Relaxed surfaces of LaHgBi2 (P4/mmm)

Miller indices refer to the conventional cell with roughly a = 4.9 Å, c = 5.0 Å. A slab's termination, or an adsorbate's site, needn't be the most stable one. Unless it was free, the lattice is the bulk crystal's, which may come from another functional.

A (111) slab (6 Bi, 3 Hg and 3 La atoms), relaxed in RPBE:
12
Lattice="7.0325 0 0 3.5162 6.1323 0 0 0 21.4016" pbc="T T F"
Hg 3.516 4.173 7.006
Bi 1.818 1.054 7.851
Bi 5.215 1.054 7.851
La 7.032 4.139 8.049
La 3.516 2.1 10.701
Hg 7.032 2.1 10.701
Bi 5.274 5.166 10.701
Bi 8.791 5.166 10.701
La 7.032 0.061 13.353
Bi 1.818 3.146 13.55
Bi 5.215 3.146 13.55
Hg 3.516 0.027 14.396

A (111) slab with H added as an adsorbate (6 Bi, 1 H, 3 Hg and 3 La atoms), relaxed in RPBE with the first 8 atoms held:
13
Lattice="7.0325 0 0 3.5162 6.1323 0 0 0 21.4016" pbc="T T F"
Hg 3.516 4.173 5.756
Bi 1.818 1.054 6.601
Bi 5.215 1.054 6.601
La 7.032 4.139 6.799
La 3.516 2.1 9.451
Hg 7.032 2.1 9.451
Bi 5.274 5.166 9.451
Bi 8.791 5.166 9.451
La 6.984 0.116 12.293
Bi 1.908 3.086 12.274
Bi 5.237 3.228 12.251
Hg 3.1 0.158 13.335
H 5.047 0.212 13.558

A (111) slab with OH added as an adsorbate (6 Bi, 1 H, 3 Hg, 3 La and 1 O atoms), relaxed in RPBE with the first 8 atoms held:
14
Lattice="7.0325 0 0 3.5162 6.1323 0 0 0 21.4016" pbc="T T F"
Hg 3.516 4.173 5.756
Bi 1.818 1.054 6.601
Bi 5.215 1.054 6.601
La 7.032 4.139 6.799
La 3.516 2.1 9.451
Hg 7.032 2.1 9.451
Bi 5.274 5.166 9.451
Bi 8.791 5.166 9.451
Bi 1.907 3.287 12.233
Bi 5.128 3.287 12.232
La 7.034 0.245 12.566
Hg 3.518 0.022 13.281
O 7.038 0.459 14.656
H 7.047 0.663 15.601

A (111) slab (12 Bi, 6 Hg and 6 La atoms), relaxed in r2SCAN+rVV10:
24
Lattice="6.8816 0 0 3.4408 5.9879 0 0 0 29.7201" pbc="T T F"
Bi 1.802 1.001 7.69
Bi 5.079 1.001 7.69
Hg 3.441 4.159 7.711
La 6.882 3.98 8.036
Hg 6.882 1.797 10.45
La 3.441 1.995 10.636
Bi 5.16 4.992 10.661
Bi 8.603 4.992 10.661
La 6.882 0.041 13.444
Bi 5.183 3.039 13.419
Bi 8.581 3.039 13.419
Hg 3.441 0.119 13.531
Hg 3.441 4.005 16.189
Bi 1.699 1.085 16.301
Bi 5.183 1.085 16.301
La 6.882 4.082 16.277
La 3.441 2.129 19.085
Bi 5.162 5.12 19.06
Bi 8.601 5.12 19.06
Hg 6.882 2.326 19.27
La 6.882 0.143 21.684
Bi 1.802 3.123 22.03
Bi 5.079 3.123 22.03
Hg 6.882 5.952 22.009

A (100) slab (12 Bi, 6 Hg and 6 La atoms), relaxed in r2SCAN+rVV10:
24
Lattice="4.866 0 0 0 9.8012 0 0 0 30.2381" pbc="T T F"
Hg 2.433 9.752 7.76
Bi 0 2.356 8.069
Bi 2.433 7.321 9.915
Bi 2.433 2.486 10.108
La 0 5.006 10.364
La 0 9.663 10.356
Hg 2.433 5.083 12.629
Hg 2.433 9.733 12.635
Bi 0 2.482 12.668
Bi 0 7.337 12.805
La 0 0.021 15.073
Bi 2.433 2.467 15.065
La 0 4.922 15.165
Bi 2.433 7.368 15.173
Bi 0 2.437 17.434
Hg 2.433 0.183 17.609
Hg 2.433 4.833 17.604
Bi 0 7.382 17.57
La 0 0.106 19.875
La 0 4.763 19.883
Bi 2.433 7.386 20.13
Bi 2.433 2.42 20.323
Bi 0 7.257 22.169
Hg 2.433 4.851 22.478

A (110) slab (20 Bi, 10 Hg and 10 La atoms), relaxed in r2SCAN+rVV10:
40
Lattice="6.8816 0 0 0 9.8012 0 0 0 32.8441" pbc="T T F"
Bi 1.499 7.351 7.842
Bi 5.383 7.351 7.842
Hg 3.441 5.083 9.221
Hg 3.441 9.619 9.221
La 0 4.967 9.784
La 0 9.735 9.784
Bi 1.808 2.45 10.961
Bi 5.073 2.45 10.961
Bi 1.743 7.351 11.308
Bi 5.138 7.351 11.308
La 3.441 0.121 12.943
La 3.441 4.78 12.943
Hg 0 0.388 12.997
Hg 0 4.512 12.997
Bi 1.702 7.351 14.598
Bi 5.18 7.351 14.598
Bi 1.732 2.45 14.808
Bi 5.15 2.45 14.808
La 0 0 16.422
Hg 3.441 0 16.422
La 0 4.901 16.422
Hg 3.441 4.901 16.422
Bi 1.732 7.351 18.036
Bi 5.15 7.351 18.036
Bi 1.702 2.45 18.246
Bi 5.18 2.45 18.246
Hg 0 5.289 19.847
Hg 0 9.413 19.847
La 3.441 5.021 19.901
La 3.441 9.68 19.901
Bi 1.743 2.45 21.536
Bi 5.138 2.45 21.536
Bi 1.808 7.351 21.883
Bi 5.073 7.351 21.883
La 0 0.066 23.06
La 0 4.835 23.06
Hg 3.441 0.183 23.623
Hg 3.441 4.718 23.623
Bi 1.499 2.45 25.002
Bi 5.383 2.45 25.002

A (112) slab (28 Bi, 14 Hg and 14 La atoms), relaxed in r2SCAN+rVV10:
56
Lattice="6.8816 0 0 0 16.8965 0 0 0 29.6115" pbc="T T F"
Hg 0 14.057 8.123
La 3.441 14.21 8.291
Bi 1.889 8.407 8.739
Bi 4.992 8.407 8.739
Bi 1.713 0.033 8.778
Bi 5.168 0.033 8.778
Hg 3.441 11.108 9.201
Hg 3.441 2.886 9.621
La 0 2.728 9.912
La 0 11.199 9.996
Bi 1.775 5.705 10.493
Bi 5.106 5.705 10.493
Bi 1.708 14.025 11.02
Bi 5.174 14.025 11.02
Hg 0 8.308 11.552
Hg 0 16.867 11.759
La 3.441 0.011 11.884
La 3.441 8.419 11.884
Bi 1.738 2.899 12.693
Bi 5.144 2.899 12.693
Bi 1.738 11.282 12.858
Bi 5.143 11.282 12.858
Hg 3.441 5.649 13.612
La 0 5.699 13.733
La 0 14.166 13.928
Hg 3.441 14.158 14.008
Bi 1.72 0.06 14.806
Bi 5.161 0.06 14.806
Bi 1.72 8.508 14.806
Bi 5.161 8.508 14.806
Hg 0 2.858 15.604
La 3.441 2.85 15.684
La 3.441 11.317 15.879
Hg 0 11.367 16
Bi 1.703 5.735 16.753
Bi 5.179 5.735 16.753
Bi 1.703 14.117 16.919
Bi 5.178 14.117 16.919
La 0 0.109 17.727
La 0 8.598 17.728
Hg 3.441 0.15 17.852
Hg 3.441 8.708 18.06
Bi 1.733 2.992 18.592
Bi 5.148 2.992 18.592
Bi 1.665 11.311 19.119
Bi 5.216 11.311 19.119
La 3.441 5.818 19.615
La 3.441 14.288 19.699
Hg 0 14.13 19.991
Hg 0 5.909 20.41
Bi 1.727 0.087 20.833
Bi 5.154 0.087 20.833
Bi 1.552 8.61 20.873
Bi 5.33 8.61 20.873
La 0 2.807 21.32
Hg 3.441 2.96 21.489

A (212) slab (28 Bi, 14 Hg and 14 La atoms), relaxed in r2SCAN+rVV10:
56
Lattice="6.9061 0 0 0.0489 20.653 0 0 0 27.0297" pbc="T T F"
Bi 0.053 1.224 7.813
La 3.584 1.33 8.214
Bi 5.5 3.981 8.354
Hg 2.047 4.161 8.595
Bi 1.53 14.276 8.643
Hg 5.175 14.365 8.829
Bi 0.116 17.099 9.141
Bi 3.422 6.953 9.448
La 6.909 6.806 9.661
La 3.496 17.081 9.679
Hg 1.719 19.832 9.682
Bi 1.734 9.741 10.15
Hg 5.168 9.77 10.074
Bi 5.418 20.052 10.166
Bi 6.91 12.465 10.865
La 6.811 2.373 11.142
La 3.417 12.64 11.15
Bi 3.343 2.312 11.255
Hg 5.025 5.081 11.632
Hg 1.407 15.365 11.613
Bi 1.775 5.198 11.954
Bi 5.079 15.499 12.091
La 0.062 18.284 12.642
Bi 0.106 8.101 12.672
Bi 3.51 18.405 12.678
La 3.528 8.077 12.771
Bi 1.788 0.594 13.515
Hg 5.241 0.594 13.515
Hg 1.812 10.92 13.515
Bi 5.265 10.92 13.515
La 0.096 13.763 14.258
Bi 0.115 3.435 14.351
La 3.562 3.556 14.388
Bi 3.518 13.739 14.358
Bi 5.451 6.341 14.939
Bi 1.849 16.642 15.075
Hg 2.217 6.475 15.417
Hg 5.505 16.759 15.398
Bi 0.281 19.528 15.775
La 0.208 9.2 15.879
La 3.719 19.467 15.887
Bi 3.62 9.375 16.165
Bi 5.112 1.788 16.864
Bi 1.89 12.099 16.88
Hg 5.363 12.07 16.956
Hg 1.905 2.008 17.347
La 0.128 4.759 17.351
La 3.621 15.034 17.369
Bi 0.202 14.887 17.582
Bi 3.508 4.741 17.888
Hg 5.356 7.475 18.2
Bi 2.094 7.564 18.387
Hg 1.577 17.679 18.435
Bi 5.03 17.859 18.676
La 6.947 20.51 18.815
Bi 3.571 20.616 19.216

A (212) slab (44 Bi, 22 Hg and 22 La atoms), relaxed in r2SCAN+rVV10:
88
Lattice="6.9061 0 0 0.0489 20.653 0 0 0 33.5382" pbc="T T F"
Bi 0.084 1.245 7.843
La 3.6 1.327 8.196
Bi 5.458 3.998 8.4
Hg 1.995 4.153 8.555
Bi 1.546 14.276 8.65
Hg 5.167 14.376 8.793
Bi 0.112 17.103 9.174
Bi 3.415 6.94 9.421
La 6.897 6.813 9.641
La 3.503 17.11 9.692
Hg 1.734 19.857 9.731
Hg 5.146 9.776 10.046
Bi 1.72 9.72 10.156
Bi 5.421 20.037 10.156
Bi 6.92 12.471 10.839
La 3.426 12.637 11.136
Bi 3.355 2.307 11.228
La 6.815 2.335 11.151
Hg 1.463 15.382 11.646
Hg 5.03 5.104 11.675
Bi 1.757 5.189 11.925
Bi 5.127 15.487 12.042
La 0.07 18.292 12.643
Bi 0.095 8.1 12.669
Bi 3.512 18.439 12.699
La 3.522 8.066 12.76
Bi 1.773 0.546 13.468
Hg 5.249 0.577 13.516
Hg 1.759 10.924 13.464
Bi 5.238 10.923 13.475
Bi 0.089 3.5 14.343
La 0.087 13.761 14.268
Bi 3.533 13.805 14.326
La 3.546 3.491 14.361
Bi 5.334 6.333 15.058
Bi 1.811 16.622 15.134
Hg 1.898 6.361 15.228
Hg 5.307 16.69 15.217
La 0.059 9.215 15.936
Bi 0.152 19.522 15.883
Bi 3.51 9.227 16.006
La 3.602 19.489 15.96
Hg 1.812 1.748 16.769
Bi 5.265 1.748 16.769
Bi 1.837 12.075 16.769
Hg 5.29 12.075 16.769
Bi 0.163 14.922 17.532
La 0.071 4.66 17.578
La 3.614 14.934 17.602
Bi 3.521 4.627 17.656
Hg 5.272 7.46 18.321
Hg 1.775 17.788 18.311
Bi 1.862 7.527 18.404
Bi 5.246 17.816 18.48
La 0.078 0.005 19.178
Bi 0.14 10.344 19.212
Bi 3.584 20.649 19.195
La 3.586 10.389 19.27
Hg 5.282 2.919 20.022
Bi 1.851 2.95 20.07
Hg 1.914 13.225 20.074
Bi 5.341 13.227 20.064
Bi 0.161 5.71 20.839
La 0.151 16.083 20.778
La 3.603 5.857 20.895
Bi 3.578 16.049 20.87
Bi 5.453 8.663 21.496
Bi 1.916 18.96 21.613
Hg 2.21 8.767 21.892
Hg 5.55 19.045 21.863
Bi 0.269 1.189 22.31
La 3.715 1.161 22.387
La 0.247 11.512 22.402
Bi 3.66 11.678 22.699
Bi 5.158 4.113 23.383
Bi 1.953 14.429 23.382
Hg 5.433 14.373 23.492
Hg 1.939 4.292 23.807
La 0.17 7.039 23.846
La 3.682 17.337 23.897
Bi 0.258 17.209 24.118
Bi 3.561 7.046 24.364
Hg 5.412 9.774 24.745
Bi 2.128 9.873 24.888
Hg 1.678 19.996 24.984
Bi 5.121 20.151 25.138
La 0.024 2.17 25.342
Bi 3.54 2.251 25.695

A (211) slab (28 Bi, 14 Hg and 14 La atoms), relaxed in r2SCAN+rVV10 with the first 20 atoms held:
56
Lattice="8.4482 0 0 0.0799 13.812 0 0 0 29.5622" pbc="T T F"
Bi 5.625 3.421 12.792
La 5.645 6.874 12.792
Bi 5.665 10.327 12.792
La 5.685 13.78 12.792
Bi 8.428 1.69 13.787
Hg 8.448 5.143 13.787
Bi 8.468 8.596 13.787
Hg 8.488 12.049 13.787
La 2.803 3.412 14.781
Bi 2.823 6.865 14.781
La 2.843 10.318 14.781
Bi 2.863 13.771 14.781
Hg 5.606 1.682 15.776
Bi 5.625 5.135 15.776
Hg 5.645 8.588 15.776
Bi 5.665 12.041 15.776
Bi 8.428 3.404 16.77
La 8.448 6.857 16.77
Bi 8.468 10.31 16.77
La 8.488 13.763 16.77
Hg 0.192 1.739 7.886
Bi 8.493 12.137 7.985
Bi 2.567 10.507 8.564
Bi 2.902 3.618 8.83
La 2.836 0.041 9.11
La 2.816 7.031 9.105
Bi 5.766 1.702 9.522
Hg 5.554 11.912 9.546
Hg 5.63 5.042 9.607
Bi 5.672 8.562 9.761
Bi 8.296 6.714 10.596
Bi 8.428 13.67 10.747
La 8.445 10.155 10.845
La 8.423 3.35 10.891
Hg 2.975 1.837 11.735
Hg 2.891 8.77 11.732
Bi 2.776 5.151 11.755
Bi 2.828 12.04 11.853
Bi 2.772 1.687 17.734
Hg 2.852 12.033 17.689
Hg 2.713 4.973 17.812
Bi 2.831 8.621 17.833
La 5.619 3.449 18.681
La 5.665 10.347 18.686
Bi 5.665 6.924 18.761
Bi 5.783 13.798 18.936
Bi 8.359 5.13 19.807
Bi 8.416 11.919 19.81
Hg 0.015 1.702 20.147
Hg 8.333 8.578 20.106
La 2.812 13.635 20.435
La 2.804 6.687 20.493
Bi 2.847 10.099 20.675
Bi 2.917 3.21 20.894
Bi 5.467 1.646 21.602
Hg 5.523 5.453 21.927

A (101) slab (20 Bi, 10 Hg and 10 La atoms), relaxed in r2SCAN+rVV10 with the first 20 atoms held:
40
Lattice="6.9061 0 0 0 9.7321 0 0 0 32.9049" pbc="T T F"
La 0.049 0 12.999
Bi 3.502 0 12.999
La 0.049 4.866 12.999
Bi 3.502 4.866 12.999
Bi 1.788 2.433 14.726
Hg 5.241 2.433 14.726
Bi 1.788 7.299 14.726
Hg 5.241 7.299 14.726
Bi 0.073 0 16.452
La 3.526 0 16.452
Bi 0.073 4.866 16.452
La 3.526 4.866 16.452
Hg 1.812 2.433 18.179
Bi 5.265 2.433 18.179
Hg 1.812 7.299 18.179
Bi 5.265 7.299 18.179
La 0.098 0 19.905
Bi 3.551 0 19.905
La 0.098 4.866 19.905
Bi 3.551 4.866 19.905
Bi 1.464 7.299 7.859
Hg 5.14 7.299 7.993
Bi 6.904 0.056 9.317
Bi 6.904 4.811 9.317
La 3.4 5.019 9.737
La 3.4 9.579 9.737
Hg 1.619 2.433 10.761
Hg 1.392 7.299 11.031
Bi 5.251 2.433 11.176
Bi 5.133 7.299 11.405
Bi 1.92 2.433 21.5
Bi 1.801 7.299 21.729
Hg 5.661 2.433 21.874
Hg 5.434 7.299 22.144
La 3.653 0.153 23.168
La 3.653 4.713 23.168
Bi 0.149 4.922 23.588
Bi 0.149 9.677 23.588
Hg 1.913 2.433 24.912
Bi 5.589 2.433 25.046

A (102) slab (28 Bi, 14 Hg and 14 La atoms), relaxed in r2SCAN+rVV10:
56
Lattice="9.7321 0 0 0 10.8963 0 0 0 30.9595" pbc="T T F"
Hg 2.433 4.025 7.89
Bi 9.708 9.774 7.988
Bi 2.329 7.501 8.698
Bi 7.435 7.562 8.676
La 0.117 2.014 9.182
La 4.763 2.139 9.291
Hg 2.657 10.56 9.382
Hg 7.03 10.656 9.364
Bi 9.674 5.536 9.632
Bi 4.887 5.496 9.702
Bi 7.363 3.2 10.994
La 4.878 8.546 11.108
Bi 2.374 3.181 11.237
La 0.005 8.539 11.209
Hg 2.437 6.373 11.866
Hg 7.299 6.395 11.857
Bi 9.731 0.958 12.23
Bi 4.879 0.924 12.272
La 4.92 4.321 13.186
La 9.686 4.395 13.222
Bi 2.455 9.781 13.244
Bi 7.284 9.809 13.221
Hg 7.316 2.231 14.362
Bi 4.855 7.574 14.391
Hg 2.429 2.219 14.469
Bi 0.018 7.608 14.467
La 0.002 0.073 15.466
La 4.868 0.051 15.494
Bi 2.436 5.487 15.45
Bi 7.302 5.534 15.509
Bi 4.884 3.412 16.492
Hg 7.295 8.801 16.49
Bi 9.721 3.446 16.569
Hg 2.45 8.789 16.597
Bi 2.418 1.212 17.739
Bi 7.321 1.239 17.716
La 4.82 6.626 17.738
La 0.054 6.7 17.774
Bi 0.012 10.097 18.687
Bi 4.865 10.062 18.729
Hg 2.433 4.625 19.103
Hg 7.303 4.647 19.093
Bi 7.24 7.839 19.722
La 4.871 2.481 19.75
La 0.012 2.475 19.852
Bi 2.497 7.821 19.966
Bi 0.021 5.524 21.257
Bi 4.808 5.484 21.328
Hg 2.164 0.364 21.595
Hg 7.523 0.46 21.578
La 9.629 8.881 21.669
La 4.983 9.006 21.777
Bi 2.569 3.458 22.284
Bi 7.195 3.519 22.261
Bi 4.842 1.246 22.972
Hg 7.299 6.995 23.069
